Relaxed structures from a DFT study of CH3CO adsorbed on Ru/Si-terminated CsCl-type RuSi(110)

They can include metastable forms and reference structures, such as a clean host or a free molecule. Learned potentials proposed many of the starting structures, and made any amorphous part.

A slab (C2H3ORu32Si32), relaxed in rev-vdW-DF2 with the first 32 atoms held:
70
Lattice="10.1525 0 0 -3.3842 9.5719 0 0 0 22.5" pbc="T T F"
Ru 0.846 1.196 6
Si 3.384 1.196 6
Ru 5.922 1.196 6
Si 8.46 1.196 6
Si 0 3.59 6
Ru 2.538 3.59 6
Si 5.076 3.59 6
Ru 7.614 3.59 6
Ru -0.846 5.982 6
Si 1.692 5.982 6
Ru 4.23 5.982 6
Si 6.768 5.982 6
Si -1.692 8.375 6
Ru 0.846 8.375 6
Si 3.384 8.375 6
Ru 5.922 8.375 6
Si 0 0 8.072
Ru 2.538 0 8.072
Si 5.076 0 8.072
Ru 7.614 0 8.072
Ru -0.846 2.393 8.072
Si 1.692 2.393 8.072
Ru 4.23 2.393 8.072
Si 6.768 2.393 8.072
Si -1.692 4.786 8.072
Ru 0.846 4.786 8.072
Si 3.384 4.786 8.072
Ru 5.922 4.786 8.072
Ru -2.538 7.179 8.072
Si 0 7.179 8.072
Ru 2.538 7.179 8.072
Si 5.076 7.179 8.072
Ru 0.823 1.219 10.112
Ru 5.933 1.2 10.086
Ru 2.517 3.616 10.121
Ru 7.643 3.575 10.112
Ru -0.815 5.972 10.12
Ru 4.236 5.983 10.091
Ru 0.845 8.38 10.09
Ru 5.922 8.386 10.086
Si 3.39 1.186 10.183
Si 8.444 1.173 10.196
Si -0.009 3.577 10.211
Si 5.079 3.587 10.181
Si 1.711 6.008 10.151
Si 6.756 5.984 10.183
Si -1.695 8.378 10.181
Si 3.379 8.368 10.174
Ru 4.259 2.379 12.12
Ru 5.906 4.773 12.128
Ru 2.518 7.149 12.118
Ru 7.591 7.202 12.12
Ru 4.199 9.53 12.127
Ru -0.852 9.551 12.127
Ru -0.841 2.396 12.21
Si 1.769 2.36 12.188
Si 8.404 4.849 12.187
Si 10.135 0.003 12.268
Si 6.777 2.377 12.267
Ru 0.792 4.713 12.267
Si 3.368 4.767 12.295
Si -0.012 7.158 12.295
Si 5.067 7.15 12.284
Si 1.669 9.553 12.284
C 0.335 4.077 14.158
O -0.387 3.054 14.286
C 0.811 4.765 15.41
H 1.909 4.827 15.398
H 0.436 5.8 15.413
H 0.464 4.229 16.305

A slab (C2H3ORu32Si32), relaxed in rev-vdW-DF2 with the first 32 atoms held:
70
Lattice="10.1525 0 0 -3.3842 9.5719 0 0 0 22.5" pbc="T T F"
Ru 0.846 1.196 6
Si 3.384 1.196 6
Ru 5.922 1.196 6
Si 8.46 1.196 6
Si 0 3.59 6
Ru 2.538 3.59 6
Si 5.076 3.59 6
Ru 7.614 3.59 6
Ru -0.846 5.982 6
Si 1.692 5.982 6
Ru 4.23 5.982 6
Si 6.768 5.982 6
Si -1.692 8.375 6
Ru 0.846 8.375 6
Si 3.384 8.375 6
Ru 5.922 8.375 6
Si 0 0 8.072
Ru 2.538 0 8.072
Si 5.076 0 8.072
Ru 7.614 0 8.072
Ru -0.846 2.393 8.072
Si 1.692 2.393 8.072
Ru 4.23 2.393 8.072
Si 6.768 2.393 8.072
Si -1.692 4.786 8.072
Ru 0.846 4.786 8.072
Si 3.384 4.786 8.072
Ru 5.922 4.786 8.072
Ru -2.538 7.179 8.072
Si 0 7.179 8.072
Ru 2.538 7.179 8.072
Si 5.076 7.179 8.072
Ru 0.846 1.203 10.097
Ru 5.915 1.192 10.085
Ru 2.537 3.595 10.086
Ru 7.612 3.572 10.055
Ru -0.869 6.024 10.091
Ru 4.238 5.991 10.095
Ru 0.859 8.375 10.098
Ru 5.967 8.354 10.116
Si 3.387 1.196 10.18
Si 8.46 1.201 10.176
Si -0.024 3.601 10.194
Si 5.077 3.58 10.173
Si 1.694 5.981 10.181
Si 6.779 5.952 10.203
Si -1.679 8.404 10.163
Si 3.383 8.375 10.184
Ru 7.611 0.014 12.113
Ru 4.216 2.389 12.12
Ru 9.294 2.395 12.143
Ru 5.936 4.74 12.113
Ru 0.816 4.793 12.12
Ru 2.551 7.169 12.137
Ru -0.841 9.557 12.12
Si 0.007 7.159 12.212
Si 5.065 7.192 12.244
Si 5.088 0.013 12.266
Si 1.685 2.396 12.259
Si 6.778 2.403 12.285
Si 3.378 4.781 12.274
Ru 7.587 7.143 12.271
Si 6.762 9.562 12.273
Si 8.476 4.73 12.651
C -2.255 6.567 14.169
O -1.862 5.345 14.39
H 6.74 7.931 15.343
C -2.451 7.4 15.394
H -1.669 8.178 15.413
H -2.388 6.788 16.306

A slab (C2H3ORu32Si32), relaxed in rev-vdW-DF2 with the first 32 atoms held:
70
Lattice="10.1525 0 0 -3.3842 9.5719 0 0 0 22.5" pbc="T T F"
Ru 0.846 1.196 6
Si 3.384 1.196 6
Ru 5.922 1.196 6
Si 8.46 1.196 6
Si 0 3.59 6
Ru 2.538 3.59 6
Si 5.076 3.59 6
Ru 7.614 3.59 6
Ru -0.846 5.982 6
Si 1.692 5.982 6
Ru 4.23 5.982 6
Si 6.768 5.982 6
Si -1.692 8.375 6
Ru 0.846 8.375 6
Si 3.384 8.375 6
Ru 5.922 8.375 6
Si 0 0 8.072
Ru 2.538 0 8.072
Si 5.076 0 8.072
Ru 7.614 0 8.072
Ru -0.846 2.393 8.072
Si 1.692 2.393 8.072
Ru 4.23 2.393 8.072
Si 6.768 2.393 8.072
Si -1.692 4.786 8.072
Ru 0.846 4.786 8.072
Si 3.384 4.786 8.072
Ru 5.922 4.786 8.072
Ru -2.538 7.179 8.072
Si 0 7.179 8.072
Ru 2.538 7.179 8.072
Si 5.076 7.179 8.072
Ru 0.843 1.208 10.088
Ru 2.538 3.591 10.084
Ru 7.634 3.6 10.067
Ru -0.838 6 10.089
Ru 4.244 5.981 10.072
Ru 0.851 8.396 10.089
Ru 5.934 8.379 10.077
Si 3.381 1.214 10.216
Ru 5.927 1.216 10.16
Si 8.466 1.18 10.203
Si -0.01 3.588 10.17
Si 5.071 3.587 10.183
Si 1.679 5.968 10.161
Si 6.782 5.981 10.165
Si -1.695 8.371 10.17
Si 3.394 8.377 10.197
Ru 9.295 2.41 12.135
Ru 0.816 4.765 12.118
Ru 5.951 4.793 12.089
Ru 2.526 7.109 12.086
Ru 7.609 7.177 12.124
Ru -0.9 9.547 12.12
Si 1.704 2.394 12.248
Ru 4.166 2.487 12.153
Si 5.07 7.167 12.237
Ru 4.222 9.522 12.177
Si 6.841 2.439 12.313
Si -1.694 4.808 12.313
Si 3.365 4.785 12.259
Si -0.023 7.141 12.297
Si 1.542 9.402 12.304
Si 6.699 9.563 12.278
C 6.085 0.503 13.639
O 5.859 1.96 13.675
H 2.908 8.443 15.02
C 2.852 9.541 15.032
H 7.152 0.359 15.507
H 5.374 0.276 15.651

A slab (C2H3ORu32Si32), relaxed in rev-vdW-DF2 with the first 32 atoms held:
70
Lattice="10.1525 0 0 -3.3842 9.5719 0 0 0 22.5" pbc="T T F"
Ru 0.846 1.196 6
Si 3.384 1.196 6
Ru 5.922 1.196 6
Si 8.46 1.196 6
Si 0 3.59 6
Ru 2.538 3.59 6
Si 5.076 3.59 6
Ru 7.614 3.59 6
Ru -0.846 5.982 6
Si 1.692 5.982 6
Ru 4.23 5.982 6
Si 6.768 5.982 6
Si -1.692 8.375 6
Ru 0.846 8.375 6
Si 3.384 8.375 6
Ru 5.922 8.375 6
Si 0 0 8.072
Ru 2.538 0 8.072
Si 5.076 0 8.072
Ru 7.614 0 8.072
Ru -0.846 2.393 8.072
Si 1.692 2.393 8.072
Ru 4.23 2.393 8.072
Si 6.768 2.393 8.072
Si -1.692 4.786 8.072
Ru 0.846 4.786 8.072
Si 3.384 4.786 8.072
Ru 5.922 4.786 8.072
Ru -2.538 7.179 8.072
Si 0 7.179 8.072
Ru 2.538 7.179 8.072
Si 5.076 7.179 8.072
Ru 5.938 1.19 10.091
Ru 2.532 3.604 10.116
Ru 7.618 3.581 10.11
Ru -0.832 5.982 10.089
Si 1.729 6.022 10.123
Ru 4.234 5.994 10.077
Ru 0.861 8.375 10.075
Ru 5.932 8.385 10.091
Ru 0.824 1.234 10.167
Si 3.409 1.184 10.177
Si 8.456 1.194 10.173
Si 0 3.6 10.209
Si 5.069 3.592 10.168
Si 6.755 5.985 10.175
Si -1.684 8.367 10.161
Si 3.395 8.391 10.184
Ru 7.659 0.022 12.132
Ru 4.276 2.389 12.123
Ru 5.854 4.783 12.123
Ru 2.54 7.175 12.105
Ru 7.614 7.168 12.118
Ru -0.83 9.504 12.107
Ru -0.897 2.567 12.23
Ru 0.806 4.815 12.185
Si 8.34 4.84 12.182
Si 5.065 7.168 12.245
Si 6.763 9.505 12.225
Si 5.079 0 12.254
Si 1.859 2.279 12.313
Si 6.789 2.407 12.334
Si 3.318 4.737 12.322
Si -0.01 7.143 12.323
C 0.341 3.655 13.801
O 0.953 2.443 13.867
H -0.931 4.914 15.013
C -0.246 4.065 15.118
H -0.765 3.216 15.593
H 0.584 4.37 15.781
